Relaxed point defects in In2Te5O13 (P-1)

Each is one defect in a periodic cell, named by the atoms that it adds and removes. Nearby atoms may have rearranged, and its site needn't be the most stable one. Unless it was free, the lattice is the bulk crystal's, which may come from another functional.

One O vacancy (In12O77Te30, charge +2), loosely relaxed in r2SCAN+rVV10:
119
Lattice="-9.0262 -8.245 -0.0059 7.3741 0.4807 10.4061 -10.9417 8.3429 0.0102" pbc="T T T"
O -9.733 1.448 0.003
O -2.982 1.467 0.065
O -16.261 1.62 0.125
Te -9.517 -3.104 0.268
Te -13.699 5.214 0.276
Te -7.15 5.165 0.288
O -7.866 -5.517 0.47
O -5.504 2.724 0.515
O -12.158 2.782 0.457
O -14.167 0.128 0.886
O -7.489 0.078 0.882
O -0.807 0.098 0.881
Te -10.149 7.285 0.892
Te -12.695 -1.112 1.11
Te -5.964 -1.125 1.057
O -12.132 -4.13 1.202
O -9.7 4.109 1.189
O -5.473 -4.13 1.279
O -4.938 0.199 1.926
O -18.244 0.341 1.874
O -11.664 0.268 1.865
In -9.401 0.459 1.934
In -2.711 0.415 1.978
In -16.015 0.565 2.002
O -10.282 -5.891 2.269
O -2.414 -1.736 2.34
O -7.901 2.376 2.252
O -14.538 2.508 2.313
O -9.372 -1.673 2.392
O -6.999 6.627 2.376
In -8.175 -5.995 2.538
In -5.802 2.232 2.588
In -12.436 2.299 2.558
O -6.573 -1.676 2.906
O -13.246 -1.644 2.954
O -10.351 2.143 3.025
O -6.095 -6.094 3.101
Te -4.832 -4.686 3.143
O -3.714 2.16 3.057
Te -9.102 3.565 3.097
Te -2.445 3.554 3.112
O -8.189 -4.007 3.241
O -12.105 4.303 3.211
O -5.797 4.28 3.2
O 0.299 -1.683 3.321
Te -8.2 -2.216 3.783
Te -5.88 6.045 3.798
Te -1.45 -2.322 3.874
O -8.607 0.139 4.016
O -15.207 0.179 4.008
O -1.99 0.111 4.076
O -12.779 1.515 4.546
O 0.472 1.441 4.553
O -6.165 1.451 4.557
Te 1.633 -0.752 4.75
O -4.289 -5.491 4.994
Te -4.741 -0.572 5.049
Te -11.385 -0.512 4.968
O -8.548 2.858 4.956
O -1.907 2.86 4.96
O -10.627 -2.222 5.422
Te -14.415 1.149 5.426
Te -7.83 1.148 5.415
Te -1.201 1.138 5.442
O -8.497 5.999 5.406
O -4.002 -2.288 5.451
O -6.389 -0.889 5.945
O 0.122 -0.858 5.888
O -13.035 -0.826 5.857
O 2.546 0.447 6.332
Te -6.719 -5.912 6.444
O -10.556 0.477 6.351
O -3.969 0.431 6.454
Te -4.515 2.834 6.584
Te -11.129 2.898 6.653
O -4.714 4.628 7.085
O -0.49 -3.684 7.219
Te -3.403 -3.114 7.271
Te -10.075 -2.974 7.269
Te -7.769 5.343 7.302
O -6.55 6.793 7.302
O -8.747 -1.633 7.377
O -12.711 2.175 7.442
O -6.136 2.251 7.423
O -2.345 -1.547 7.518
O 0.749 2.355 7.518
In -4.421 6.597 7.808
O -5.506 -6.045 7.879
In -0.181 -1.676 7.872
O -4.988 -2.49 8.037
In -6.664 -1.297 8.019
O -3.363 2.363 8.033
O 1.931 -1.867 8.132
O -9.997 2.354 8.086
O -2.286 6.444 8.082
In -9.879 0.149 8.383
In 3.524 0.084 8.51
O -0.891 0.364 8.496
O -7.753 0.473 8.544
O 5.726 0.247 8.554
In -3.102 0.275 8.558
O -2.892 -3.631 9.21
O -5.242 0.301 9.239
O -0.459 4.692 9.172
O -7.111 4.785 9.157
Te -2.367 -6.617 9.415
Te -6.594 1.712 9.387
Te 0.121 1.656 9.441
O -11.705 0.51 9.535
O 1.649 0.501 9.501
O -0.459 -2.202 9.937
O -7.142 -2.134 9.935
O -4.66 6.076 9.88
Te -5.491 -4.612 10.132
Te 1.19 -4.596 10.146
Te -3.109 3.676 10.096
O -2.984 -0.958 10.311
O -9.711 -0.936 10.308
O 3.795 -0.972 10.362

One O vacancy (In12O77Te30, charge +1, atomic moments summing to 0.7 μB), loosely relaxed in r2SCAN+rVV10:
119
Lattice="-9.0262 -8.245 -0.0059 7.3741 0.4807 10.4061 -10.9417 8.3429 0.0102" pbc="T T T"
O -9.71 1.468 0.047
O -3.046 1.468 0.129
O -16.318 1.585 0.107
Te -9.481 -3.114 0.25
Te -13.75 5.2 0.264
Te -7.113 5.18 0.263
O -12.172 2.752 0.445
O -7.897 -5.494 0.464
O -5.533 2.772 0.529
O -0.882 0.038 0.903
O -14.18 0.102 0.899
O -7.513 0.077 0.881
Te -5.974 -1.102 1.046
Te -12.69 -1.108 1.089
Te -10.287 7.228 1.066
O -12.127 -4.12 1.225
O -5.479 -4.139 1.231
O -9.753 4.112 1.221
O -4.987 0.234 1.937
O -18.296 0.333 1.894
O -11.662 0.263 1.871
In -2.759 0.428 1.997
In -16.065 0.521 1.971
In -9.415 0.461 1.953
O -10.291 -5.89 2.268
O -7.923 2.392 2.268
O -14.564 2.469 2.28
O -9.381 -1.678 2.389
O -2.709 -1.736 2.418
O -7.01 6.605 2.41
In -8.185 -6.019 2.533
In -12.466 2.278 2.545
In -5.818 2.248 2.596
O -13.251 -1.654 2.947
O -6.588 -1.683 2.907
O 0.09 -1.635 2.964
O -6.101 -6.098 3.06
Te -4.837 -4.699 3.104
O -10.383 2.153 3.062
O -3.724 2.176 3.093
Te -9.131 3.571 3.111
Te -2.435 3.554 3.135
O -12.269 4.305 3.148
O -8.189 -4.018 3.235
O -5.817 4.264 3.266
Te -1.515 -2.291 3.788
Te -8.212 -2.229 3.778
Te -5.869 6.044 3.818
O -8.624 0.147 4.023
O -15.274 0.201 4.027
O -2.006 0.109 4.078
O 0.489 1.405 4.523
O -12.827 1.506 4.536
O -6.173 1.427 4.555
O -4.288 -5.436 4.971
Te -4.759 -0.581 5.031
Te 1.851 -0.581 4.968
Te -11.417 -0.515 4.983
O -1.868 2.84 4.969
O -8.546 2.861 4.965
O -4.014 -2.302 5.438
O -10.659 -2.224 5.434
Te -7.836 1.141 5.42
Te -1.148 1.11 5.433
Te -14.47 1.186 5.427
O -8.372 6.034 5.44
O -6.411 -0.931 5.908
O 0.203 -0.874 5.875
O -13.056 -0.817 5.885
O 2.667 0.387 6.377
O -10.567 0.471 6.358
O -4.024 0.395 6.47
Te -6.704 -5.447 6.618
Te -4.422 2.815 6.597
Te -11.088 2.868 6.628
O -4.435 4.612 7.105
O -0.289 -3.691 7.168
Te -3.389 -3.088 7.257
Te -10.106 -2.977 7.281
O -8.753 -1.656 7.344
Te -7.788 5.298 7.285
O -6.502 6.681 7.317
O -2.279 -1.56 7.431
O -12.7 2.248 7.464
O -6.056 2.323 7.48
O 0.704 2.313 7.511
In -4.406 6.595 7.846
O -5.47 -6.023 7.93
In -0.149 -1.686 7.851
In -6.691 -1.357 7.975
O -9.94 2.327 8.038
O -3.256 2.301 8.011
O -4.842 -2.28 8.102
O 1.963 -1.857 8.125
O -11.29 -1.765 8.102
In -9.885 0.139 8.429
In 3.479 0.055 8.429
In -3.112 0.209 8.516
O 5.702 0.238 8.506
O -0.895 0.339 8.496
O -7.703 0.459 8.493
O -2.811 -3.624 9.163
O -7.127 4.733 9.167
O -0.467 4.686 9.174
O -5.201 0.34 9.315
Te -2.33 -6.655 9.362
Te -6.586 1.713 9.379
Te 0.095 1.652 9.426
O -11.738 0.522 9.516
O 1.641 0.511 9.517
O -7.074 -2.208 9.894
O -0.424 -2.204 9.923
O -4.684 6.049 9.908
Te 1.164 -4.616 10.121
Te -3.116 3.666 10.114
Te -5.494 -4.618 10.166
O -2.951 -0.969 10.286
O 3.766 -0.988 10.301
O -9.547 -0.907 10.281

One Te vacancy (In12O78Te29, charge -4), loosely relaxed in r2SCAN+rVV10:
119
Lattice="-9.0262 -8.245 -0.0059 7.3741 0.4807 10.4061 -10.9417 8.3429 0.0102" pbc="T T T"
O -9.755 1.475 0.107
O -16.316 1.595 0.11
Te -9.488 -3.107 0.321
Te -6.88 4.697 0.333
Te -13.767 5.166 0.295
O -5.976 3.005 0.429
O -7.871 -5.486 0.529
O -12.216 2.758 0.486
Te -9.876 7.242 0.76
O -14.174 0.111 0.904
O -7.538 0.079 0.939
Te -12.668 -1.119 1.031
Te -6.019 -1.084 1.015
O -0.748 0.115 0.955
O -5.458 -4.155 1.244
O -11.641 -3.638 1.232
O -9.803 4.083 1.233
O -11.66 0.224 1.928
O -18.201 0.349 1.907
O -5.005 0.258 1.89
In -2.741 0.464 1.936
In -9.424 0.45 1.983
In -16.028 0.519 2.003
O -10.283 -5.821 2.239
O -2.581 -1.712 2.321
O -14.58 2.414 2.273
O -7.989 2.357 2.308
In -5.837 2.274 2.437
O -9.409 -1.68 2.51
O -7.084 6.647 2.526
In -8.195 -6.063 2.56
In -12.479 2.243 2.56
O -3.743 2.348 2.706
Te -11.487 -4.5 2.886
O -13.291 -1.697 2.896
O -6.594 -1.725 2.918
O -6.094 -6.066 3.13
Te -4.792 -4.705 3.117
O -10.409 2.168 3.123
Te -9.146 3.583 3.141
O -12.472 4.245 3.238
O -5.942 4.286 3.207
O -10.745 6.505 3.203
O -8.217 -4.036 3.306
Te -8.195 -2.251 3.846
Te -1.489 -2.297 3.798
Te -5.886 6.065 3.837
O -2.119 0.176 4.025
O -15.217 0.218 4.09
O -8.613 0.162 4.075
O -12.771 1.406 4.514
O 0.396 1.396 4.516
O -6.136 1.451 4.454
O -8.475 2.898 4.948
O -4.159 -5.421 4.95
Te -4.776 -0.631 5.001
Te 1.806 -0.618 4.993
Te -11.415 -0.528 4.992
O -2.018 2.81 5.119
Te -1.26 1.129 5.428
Te -7.746 1.176 5.412
O -10.674 -2.256 5.46
O -4.16 -2.348 5.508
Te -14.39 1.214 5.5
O -8.358 6.015 5.452
O -13.053 -0.85 5.884
O 0.203 -0.931 5.919
O -6.442 -0.816 5.907
O -10.604 0.447 6.379
O -3.971 0.39 6.371
O 2.634 0.368 6.409
Te -6.697 -5.472 6.57
Te -4.321 2.8 6.562
Te -11.111 2.891 6.579
O -6.765 -3.644 7.008
O -1.884 -5.863 7.144
O -4.24 4.589 7.109
O -0.06 -3.68 7.169
Te -10.167 -2.992 7.303
O -2.26 -1.657 7.348
Te -7.836 5.309 7.326
O -6.502 6.637 7.329
Te -3.539 -3.066 7.412
O -8.884 -1.608 7.394
O -5.957 2.323 7.498
O 0.708 2.276 7.525
O -5.447 -5.96 7.858
In -6.793 -1.717 7.879
In -0.155 -1.707 7.874
In -4.426 6.588 7.862
O -3.168 2.222 7.955
O -10.034 2.301 8.067
O -4.697 -1.81 8.21
O 1.964 -1.821 8.166
O -2.32 6.425 8.171
In -3.169 0.083 8.461
In -9.847 0.174 8.473
In 3.529 0.186 8.512
O 5.733 0.197 8.465
O -7.594 0.34 8.479
O -0.928 0.304 8.473
O -2.77 -3.558 9.193
O -0.475 4.601 9.185
O -7.141 4.687 9.187
Te 0.067 1.68 9.329
Te -6.582 1.678 9.358
O -11.756 0.493 9.508
O -5.052 0.535 9.477
O 1.603 0.536 9.541
Te -2.697 -6.682 9.672
O -7.106 -2.178 9.926
O -0.404 -2.164 9.931
O -4.718 5.993 9.902
Te 1.15 -4.623 10.125
Te -3.155 3.643 10.139
O 3.691 -1.078 10.28
O 4.489 1.557 10.308
O -2.886 -0.921 10.354
O -9.712 -0.767 10.395

One In vacancy (In11O78Te30, charge -3), loosely relaxed in r2SCAN+rVV10:
119
Lattice="-9.0262 -8.245 -0.0059 7.3741 0.4807 10.4061 -10.9417 8.3429 0.0102" pbc="T T T"
O -10.416 -1.462 0.079
O -3.051 1.476 0.076
O -16.33 1.564 0.11
O -9.614 1.604 0.142
Te -9.539 -3.136 0.336
Te -13.769 5.229 0.28
Te -7.093 5.186 0.298
O -7.877 -5.549 0.523
O -12.157 2.82 0.48
O -5.517 2.796 0.504
Te -12.388 -1.008 0.737
O -0.856 0.027 0.905
O -7.529 0.078 0.909
O -14.092 0.204 0.857
Te -5.994 -1.085 1.008
Te -10.268 7.203 1.046
O -12.096 -4.151 1.225
O -5.482 -4.147 1.231
O -9.76 4.18 1.336
O -11.566 0.291 1.849
O -4.997 0.238 1.92
O -18.269 0.281 1.912
In -2.757 0.415 1.945
In -15.973 0.49 1.941
In -9.382 0.479 1.99
O -10.27 -5.9 2.251
O -15.82 -1.647 2.301
O -7.913 2.402 2.314
O -14.559 2.477 2.264
O -2.711 -1.731 2.41
O -9.362 -1.7 2.472
In -12.449 2.267 2.528
In -8.179 -6.062 2.601
In -5.804 2.244 2.556
O -6.583 -1.722 2.895
O -10.866 6.621 2.934
O -6.077 -6.126 3.058
Te -4.824 -4.713 3.12
O -3.704 2.136 3.058
O -10.376 2.198 3.127
Te -2.425 3.53 3.131
O -13.064 -1.761 3.155
Te -9.098 3.595 3.166
O -5.767 4.232 3.229
O -8.147 -4.048 3.303
O -12.434 4.283 3.256
Te -1.542 -2.271 3.809
Te -8.167 -2.242 3.829
Te -5.723 6.014 3.81
O -1.939 0.08 4.017
O -15.287 0.204 4.035
O -8.58 0.136 4.059
O -12.829 1.477 4.505
O -6.16 1.452 4.526
O 0.459 1.359 4.567
O -4.235 -5.426 4.94
O -1.85 2.788 4.946
Te -11.474 -0.597 4.951
Te 1.846 -0.568 4.987
Te -4.728 -0.486 4.987
O -8.533 2.837 5.018
O -10.766 -2.312 5.431
Te -14.463 1.182 5.412
O -4.138 -2.276 5.458
Te -1.22 1.046 5.488
Te -7.771 1.115 5.471
O -8.355 6.063 5.466
O 0.212 -0.928 5.862
O -13.118 -0.798 5.887
O -6.403 -0.768 5.901
O -3.847 0.563 6.236
O -10.673 0.406 6.368
O 2.674 0.442 6.36
Te -6.842 -5.448 6.568
Te -10.978 2.813 6.605
Te -4.463 2.898 6.562
O -5.095 4.683 6.939
O -7.146 -3.677 7.116
O -2.151 -1.769 7.142
O 0.071 -3.768 7.21
Te -10.107 -3.058 7.301
Te -3.5 -3.014 7.268
Te -7.814 5.349 7.31
O -8.919 -1.577 7.357
O -5.982 2.129 7.424
O 0.596 2.155 7.393
O -6.596 6.803 7.41
O -1.672 -6.022 7.493
In -6.79 -1.684 7.816
In -4.494 6.529 7.794
In -0.207 -1.742 7.879
O -3.171 2.879 7.899
O -5.662 -5.944 7.984
O -9.82 2.226 7.983
O -2.401 6.277 8.102
O -4.786 -2.042 8.202
O 1.917 -1.814 8.161
In -9.83 0.113 8.421
In 3.454 0.143 8.469
O -0.857 0.204 8.496
O -7.594 0.294 8.545
O 5.708 0.308 8.482
O -2.811 -3.578 9.197
O -0.502 4.698 9.2
O -7.192 4.78 9.221
Te -2.283 -6.637 9.348
Te -0.006 1.575 9.336
Te -6.583 1.647 9.403
O -11.711 0.511 9.493
O -4.995 0.536 9.474
O 1.65 0.544 9.586
O -7.096 -2.222 9.893
O -4.729 6.097 9.891
O -0.487 -2.207 10.004
Te -5.493 -4.59 10.128
Te 1.158 -4.633 10.152
Te -3.076 3.717 10.153
O -9.584 -0.921 10.302
O 3.773 -0.932 10.349

One In vacancy (In11O78Te30, charge -2, atomic moments summing to 0.9 μB), loosely relaxed in r2SCAN+rVV10:
119
Lattice="-9.0262 -8.245 -0.0059 7.3741 0.4807 10.4061 -10.9417 8.3429 0.0102" pbc="T T T"
O -10.408 -1.457 0.097
O -3.041 1.472 0.087
O -16.321 1.56 0.104
O -9.611 1.576 0.138
Te -13.757 5.206 0.249
Te -9.525 -3.14 0.341
Te -7.112 5.181 0.301
O -7.872 -5.545 0.513
O -12.157 2.796 0.47
O -5.507 2.795 0.507
Te -12.366 -1.028 0.728
O -0.865 0.015 0.89
O -7.515 0.062 0.916
O -14.114 0.188 0.862
Te -5.977 -1.088 1.032
Te -10.267 7.204 1.041
O -12.08 -4.152 1.231
O -5.469 -4.15 1.217
O -9.764 4.186 1.276
O -11.568 0.282 1.848
O -4.982 0.243 1.939
O -18.274 0.289 1.902
In -2.743 0.428 1.966
In -15.991 0.49 1.952
In -9.369 0.456 1.996
O -14.546 2.475 2.247
O -10.263 -5.917 2.266
O -15.841 -1.64 2.296
O -7.904 2.364 2.29
O -2.711 -1.725 2.41
O -9.346 -1.694 2.49
In -12.445 2.259 2.541
In -8.166 -6.055 2.592
In -5.787 2.25 2.555
O -6.559 -1.722 2.916
O -10.863 6.636 2.941
O -6.066 -6.119 3.054
Te -4.805 -4.709 3.107
O -13.073 -1.814 3.13
O -10.362 2.192 3.099
O -3.699 2.166 3.085
Te -2.399 3.539 3.141
Te -9.061 3.561 3.159
O -5.888 4.23 3.23
O -12.409 4.284 3.224
O -8.149 -4.044 3.298
Te -1.54 -2.277 3.797
Te -8.149 -2.247 3.841
Te -5.74 6.014 3.8
O -1.958 0.082 4.045
O -15.272 0.211 4.024
O -8.533 0.151 4.072
O -12.812 1.476 4.51
O 0.472 1.364 4.559
O -6.135 1.53 4.569
O -4.211 -5.417 4.928
Te -11.464 -0.6 4.944
Te 1.842 -0.565 4.979
Te -4.726 -0.447 5.02
O -1.844 2.795 4.964
O -8.532 2.876 4.982
O -10.742 -2.31 5.421
Te -14.455 1.188 5.406
O -4.187 -2.24 5.487
Te -1.193 1.048 5.491
Te -7.751 1.139 5.481
O -8.396 6.046 5.455
O 0.205 -0.906 5.861
O -13.114 -0.802 5.865
O -6.424 -0.699 5.921
O -3.876 0.597 6.305
O -10.667 0.402 6.362
O 2.681 0.434 6.354
Te -6.826 -5.443 6.569
Te -11.002 2.819 6.613
Te -4.47 2.881 6.624
O -5.06 4.684 6.789
O -7.148 -3.67 7.112
O -2.169 -1.743 7.14
O 0.035 -3.762 7.22
Te -10.103 -3.064 7.29
Te -3.511 -2.996 7.287
Te -7.852 5.34 7.29
O -8.923 -1.582 7.367
O -6.007 2.191 7.44
O 0.616 2.151 7.4
O -6.603 6.767 7.38
O -1.692 -6.035 7.483
In -6.798 -1.679 7.827
In -4.501 6.522 7.75
In -0.222 -1.73 7.88
O -5.65 -5.945 7.984
O -9.841 2.23 7.99
O -3.221 2.993 8.059
O -2.418 6.243 8.087
O -4.796 -2.023 8.226
O 1.904 -1.818 8.156
In -9.845 0.111 8.415
In 3.459 0.128 8.449
O -0.845 0.218 8.5
O -7.612 0.299 8.547
O 5.705 0.279 8.471
O -2.805 -3.564 9.199
O -0.544 4.68 9.207
O -7.187 4.755 9.197
Te -2.299 -6.656 9.344
Te 0.037 1.573 9.338
O -11.72 0.499 9.488
O -5.015 0.543 9.484
Te -6.629 1.627 9.471
O 1.674 0.533 9.593
O -4.705 6.008 9.829
O -7.117 -2.229 9.893
O -0.481 -2.198 10.008
Te -5.481 -4.593 10.136
Te 1.162 -4.632 10.14
Te -3.084 3.665 10.162
O 3.801 -0.956 10.312
O -9.607 -0.93 10.294

One interstitial O atom (In12O79Te30, charge -2), loosely relaxed in r2SCAN+rVV10:
121
Lattice="-9.0262 -8.245 -0.0059 7.3741 0.4807 10.4061 -10.9417 8.3429 0.0102" pbc="T T T"
O -3.066 1.447 0.087
O -16.359 1.514 0.087
O -9.758 1.5 0.081
Te -9.481 -3.097 0.259
Te -7.126 5.15 0.257
Te -13.787 5.231 0.315
O -7.882 -5.477 0.493
O -5.55 2.725 0.454
O -12.219 2.86 0.614
O -14.239 0.025 0.847
O -7.545 0.036 0.878
O -0.832 0.107 0.885
Te -6.017 -1.122 1.02
Te -12.646 -1.04 1.071
Te -10.302 7.22 1.122
O -12.129 -4.153 1.195
O -5.395 -4.197 1.219
O -9.773 4.173 1.212
O -5.001 0.191 1.917
O -18.274 0.332 1.883
O -11.691 0.312 1.925
In -2.734 0.383 1.948
In -16.064 0.523 2.024
In -9.39 0.517 1.981
O -2.433 -1.773 2.198
O -10.302 -5.891 2.274
O -7.96 2.349 2.285
O -9.417 -1.643 2.419
O -14.645 2.224 2.358
O -7.006 6.591 2.407
In -5.88 2.229 2.541
In -8.176 -6.025 2.557
In -12.464 2.439 2.72
O -6.627 -1.71 2.893
O -13.262 -1.59 2.974
O 0.109 -1.55 2.956
O -10.353 2.14 3.019
O -3.772 2.134 3.011
O -6.13 -6.139 3.126
Te -2.5 3.525 3.103
Te -9.193 3.66 3.134
O -5.649 4.265 3.123
Te -4.743 -4.765 3.201
O -8.295 -4.01 3.219
O -2.59 -4.104 3.259
O -11.164 4.305 3.724
Te -1.482 -2.539 3.757
Te -8.245 -2.232 3.79
Te -5.85 6.003 3.791
O -15.313 0.097 4.134
O -8.642 0.135 4.076
O -2.141 0.103 4.051
O 0.403 1.37 4.504
O -12.832 1.438 4.594
O -6.203 1.483 4.558
Te -4.811 -0.563 4.986
Te 1.82 -0.595 4.959
Te -11.456 -0.537 4.971
O -1.961 2.803 4.964
O -8.648 2.858 5.025
O -4.292 -5.537 5.051
O -10.744 -2.273 5.435
Te -1.248 1.056 5.39
Te -7.854 1.165 5.446
O -4.109 -2.282 5.461
Te -14.47 1.09 5.503
O -8.396 6.036 5.451
O -13.095 -0.85 5.889
O -6.46 -0.862 5.874
O 0.175 -0.919 5.851
O -10.625 0.426 6.362
O -4.01 0.428 6.381
O 2.599 0.392 6.384
Te -6.749 -5.493 6.573
Te -4.415 2.81 6.61
Te -11.019 2.851 6.597
O -6.656 -3.696 7.113
O -0.083 -3.735 7.226
O -4.391 4.601 7.161
Te -10.193 -3.004 7.288
Te -3.532 -3 7.29
O -8.887 -1.638 7.323
O -2.234 -1.624 7.329
Te -7.795 5.304 7.303
O -6.513 6.703 7.309
O -1.711 -6.035 7.462
O -6.011 2.286 7.526
O 0.666 2.299 7.53
In -6.801 -1.702 7.834
In -0.139 -1.708 7.828
O -5.552 -6.049 7.938
In -4.437 6.594 7.889
O -9.83 2.269 7.957
O -3.201 2.259 7.96
O 1.965 -1.839 8.143
O -2.329 6.449 8.144
O -4.693 -1.798 8.154
In -9.847 0.131 8.439
In -3.183 0.127 8.449
In 3.47 0.071 8.435
O -7.599 0.306 8.488
O -0.938 0.302 8.472
O 5.721 0.253 8.508
O -7.122 4.772 9.144
O -2.848 -3.567 9.171
O -0.519 4.666 9.173
Te -2.281 -6.637 9.344
Te -6.631 1.639 9.41
Te 0.055 1.643 9.367
O -5.057 0.528 9.534
O 1.587 0.485 9.497
O -11.704 0.564 9.461
O -7.09 -2.269 9.883
O -0.424 -2.222 9.908
O -4.721 6.076 9.952
Te -5.507 -4.639 10.119
Te 1.195 -4.641 10.15
Te -3.185 3.666 10.182
O 3.739 -0.951 10.306
O -9.555 -0.945 10.274
O -2.9 -0.939 10.292

One interstitial O atom (In12O79Te30, charge -1, atomic moments summing to 0.8 μB), loosely relaxed in r2SCAN+rVV10:
121
Lattice="-9.0262 -8.245 -0.0059 7.3741 0.4807 10.4061 -10.9417 8.3429 0.0102" pbc="T T T"
O -16.394 1.51 0.075
O -9.714 1.526 0.13
O -3.082 1.456 0.105
Te -9.48 -3.09 0.264
Te -7.121 5.181 0.28
Te -13.799 5.262 0.333
O -12.234 2.739 0.449
O -7.911 -5.478 0.477
O -5.567 2.758 0.484
O -0.879 0.072 0.818
O -14.223 0.03 0.851
O -7.541 0.06 0.894
Te -12.672 -1.109 1.019
Te -6.011 -1.107 1.027
Te -10.302 7.236 0.987
O -12.137 -4.151 1.22
O -5.447 -4.205 1.206
O -9.935 4.171 1.371
O -11.676 0.234 1.88
O -5.028 0.22 1.935
O -18.324 0.327 1.88
In -2.75 0.389 1.975
In -16.104 0.491 1.972
In -9.396 0.499 2
O -2.631 -1.743 2.323
O -14.649 2.244 2.253
O -1.296 2.303 2.275
O -7.999 2.365 2.326
O -9.427 -1.645 2.44
O -7.055 6.592 2.425
In -8.199 -6.035 2.545
In -12.514 2.171 2.527
In -5.885 2.244 2.556
O 0.021 -1.642 2.786
O -6.629 -1.771 2.885
O -13.285 -1.64 2.905
O -12.999 4.19 2.968
O -6.125 -6.086 3.094
Te -4.752 -4.769 3.09
O -10.446 2.118 3.097
O -3.772 2.147 3.058
Te -2.469 3.51 3.125
O -8.369 -4.031 3.226
Te -9.273 3.603 3.241
O -5.778 4.264 3.177
Te -1.428 -2.522 3.707
Te -8.248 -2.252 3.793
Te -5.867 6.023 3.794
O -15.328 0.14 4.076
O -8.583 0.141 4.061
O -2.075 0.082 4.078
O -10.635 4.566 4.254
O -12.838 1.403 4.536
O 0.447 1.359 4.503
O -6.171 1.508 4.57
O -4.214 -5.479 4.949
Te -4.766 -0.551 4.989
Te 1.845 -0.634 4.965
Te -11.464 -0.542 4.982
O -1.913 2.8 4.971
O -8.609 2.874 5.015
Te -7.806 1.146 5.448
Te -1.195 1.057 5.407
O -10.756 -2.282 5.461
O -4.093 -2.278 5.456
Te -14.481 1.128 5.451
O -8.285 6.042 5.452
O 0.198 -0.955 5.851
O -13.099 -0.844 5.899
O -6.436 -0.811 5.881
O -10.607 0.435 6.343
O -3.974 0.449 6.387
O 2.616 0.388 6.361
Te -6.755 -5.475 6.571
Te -4.395 2.83 6.645
Te -11.07 2.88 6.609
O -6.705 -3.68 7.104
Te -10.197 -2.993 7.301
Te -3.507 -3.003 7.292
O -8.884 -1.637 7.329
O -2.233 -1.608 7.334
O -4.428 4.6 7.25
Te -7.76 5.294 7.324
O -6.499 6.704 7.341
O -0.258 -3.762 7.35
O -12.7 2.245 7.426
O -6.017 2.267 7.496
O 0.662 2.293 7.513
In -6.794 -1.692 7.833
In -0.142 -1.711 7.838
O -5.555 -6.035 7.93
In -4.432 6.615 7.902
O -9.881 2.287 7.975
O -3.225 2.275 8.035
O 1.962 -1.858 8.122
O -4.693 -1.817 8.145
O -2.324 6.473 8.16
In -9.842 0.146 8.417
In 3.455 0.077 8.418
In -3.185 0.118 8.451
O -7.606 0.31 8.466
O -0.944 0.306 8.484
O 5.694 0.267 8.492
O -2.857 -3.558 9.178
O -0.521 4.698 9.209
O -7.121 4.78 9.17
Te -2.33 -6.618 9.328
Te -6.619 1.641 9.381
Te 0.054 1.645 9.367
O -5.081 0.487 9.495
O 1.583 0.489 9.497
O -11.723 0.59 9.452
O -7.085 -2.246 9.904
O -0.422 -2.201 9.926
O -4.72 6.112 9.989
Te 1.156 -4.654 10.115
Te -5.518 -4.628 10.147
Te -3.159 3.675 10.197
O -9.531 -0.898 10.278
O -2.904 -0.931 10.304
O 3.729 -0.932 10.295
